Relaxed surfaces of LiCoN (Pnma)

Miller indices refer to the conventional cell with roughly a = 9.9 Å, b = 2.8 Å, c = 4.2 Å. A slab's termination, or an adsorbate's site, needn't be the most stable one. Unless it was free, the lattice is the bulk crystal's, which may come from another functional.

A (100) slab with H added as an adsorbate (Co16HLi16N16, net moment 1 μB), relaxed in r2SCAN with the first 28 atoms held:
49
Lattice="4.2549 5.6983 0 -4.2549 5.6983 0 0 0 23.0008" pbc="T T F"
Li -0.782 2.052 5.907
Li -0.782 4.901 5.907
Li 3.473 4.901 5.907
Li -0.782 7.75 5.907
N 0.269 0.616 6.666
N 0.269 3.465 6.666
N 0.269 6.314 6.666
N 0.269 9.164 6.666
Co 1.146 2.064 7.428
Co -3.109 4.913 7.428
Co 1.146 4.913 7.428
Co 1.146 7.762 7.428
Co -0.984 3.493 8.084
Co -0.984 6.342 8.084
Co 3.271 6.342 8.084
Co -0.984 9.191 8.084
N -1.865 4.94 8.834
N 2.39 4.94 8.834
N -1.865 7.789 8.834
N 2.39 7.789 8.834
Li 1.268 3.507 9.733
Li -2.986 6.356 9.733
Li 1.268 6.356 9.733
Li 1.268 9.205 9.733
Li -1.268 2.097 10.768
Li -1.268 4.946 10.768
Li 2.986 4.946 10.768
Li -1.268 7.795 10.768
N 1.879 6.366 11.649
N -2.383 3.524 11.679
N 1.822 3.506 11.697
N -2.356 6.361 11.668
Co -3.296 4.977 12.389
Co 0.944 4.985 12.391
Co 1.027 7.799 12.431
Co 1.017 2.061 12.466
Co -1.058 3.438 12.984
Co -1.094 6.492 13.043
Co 3.144 6.476 13.027
Co -1.112 9.13 12.998
N -0.323 5.001 13.722
N -0.372 10.682 13.664
N -0.209 2.127 13.857
N -0.17 7.849 13.865
Li 0.858 6.34 14.574
Li -3.51 6.272 14.792
Li 0.429 9.398 14.919
Li -1.157 4.245 15.295
H -2.743 4.746 15.964

A (100) slab with H added as an adsorbate (Co16HLi16N16, net moment 1 μB), relaxed in r2SCAN with the first 28 atoms held:
49
Lattice="4.2549 5.6983 0 -4.2549 5.6983 0 0 0 23.0008" pbc="T T F"
Li -0.782 2.052 5.907
Li -0.782 4.901 5.907
Li 3.473 4.901 5.907
Li -0.782 7.75 5.907
N 0.269 0.616 6.666
N 0.269 3.465 6.666
N 0.269 6.314 6.666
N 0.269 9.164 6.666
Co 1.146 2.064 7.428
Co -3.109 4.913 7.428
Co 1.146 4.913 7.428
Co 1.146 7.762 7.428
Co -0.984 3.493 8.084
Co -0.984 6.342 8.084
Co 3.271 6.342 8.084
Co -0.984 9.191 8.084
N -1.865 4.94 8.834
N 2.39 4.94 8.834
N -1.865 7.789 8.834
N 2.39 7.789 8.834
Li 1.268 3.507 9.733
Li -2.986 6.356 9.733
Li 1.268 6.356 9.733
Li 1.268 9.205 9.733
Li -1.268 2.097 10.768
Li -1.268 4.946 10.768
Li 2.986 4.946 10.768
Li -1.268 7.795 10.768
N -2.38 3.527 11.621
N 1.902 3.509 11.724
N -2.41 6.371 11.664
N 1.843 6.365 11.678
Co 0.956 7.851 12.347
Co 0.975 2.126 12.414
Co -3.262 4.936 12.388
Co 0.943 4.92 12.364
Co -1.156 3.552 13.026
Co 3.132 6.337 13.035
Co -1.154 6.392 13.049
Co -1.161 9.26 13.295
N -0.32 2.129 13.78
N -0.295 4.982 13.788
N -0.186 7.792 13.776
N -0.159 10.7 13.837
Li 0.847 6.344 14.524
Li 0.647 3.547 14.64
Li -3.433 6.462 14.586
Li 0.87 9.226 14.585
H 2.402 3.568 14.67

A (100) slab with H added as an adsorbate (Co16HLi16N16, net moment 1 μB), relaxed in r2SCAN with the first 28 atoms held:
49
Lattice="4.2549 5.6983 0 -4.2549 5.6983 0 0 0 23.0008" pbc="T T F"
Li -0.782 2.052 5.907
Li -0.782 4.901 5.907
Li 3.473 4.901 5.907
Li -0.782 7.75 5.907
N 0.269 0.616 6.666
N 0.269 3.465 6.666
N 0.269 6.314 6.666
N 0.269 9.164 6.666
Co 1.146 2.064 7.428
Co -3.109 4.913 7.428
Co 1.146 4.913 7.428
Co 1.146 7.762 7.428
Co -0.984 3.493 8.084
Co -0.984 6.342 8.084
Co 3.271 6.342 8.084
Co -0.984 9.191 8.084
N -1.865 4.94 8.834
N 2.39 4.94 8.834
N -1.865 7.789 8.834
N 2.39 7.789 8.834
Li 1.268 3.507 9.733
Li -2.986 6.356 9.733
Li 1.268 6.356 9.733
Li 1.268 9.205 9.733
Li -1.268 2.097 10.768
Li -1.268 4.946 10.768
Li 2.986 4.946 10.768
Li -1.268 7.795 10.768
N 1.87 6.351 11.635
N -2.41 3.537 11.66
N 1.848 3.5 11.699
N -2.348 6.368 11.658
Co -3.26 5.015 12.424
Co 0.952 4.967 12.385
Co 1.014 7.79 12.387
Co 0.986 2.032 12.498
Co -1.169 3.543 13.048
Co -1.098 9.205 13.047
Co 3.081 6.388 13.056
Co -1.142 6.481 13.157
N -0.279 4.998 13.8
H -2.283 7.362 13.811
N -0.275 10.683 13.82
N -0.383 2.145 13.884
N -0.116 7.856 13.865
Li 0.734 3.545 14.582
Li 0.845 6.374 14.586
Li 0.859 9.299 14.59
Li -3.637 6.416 14.693
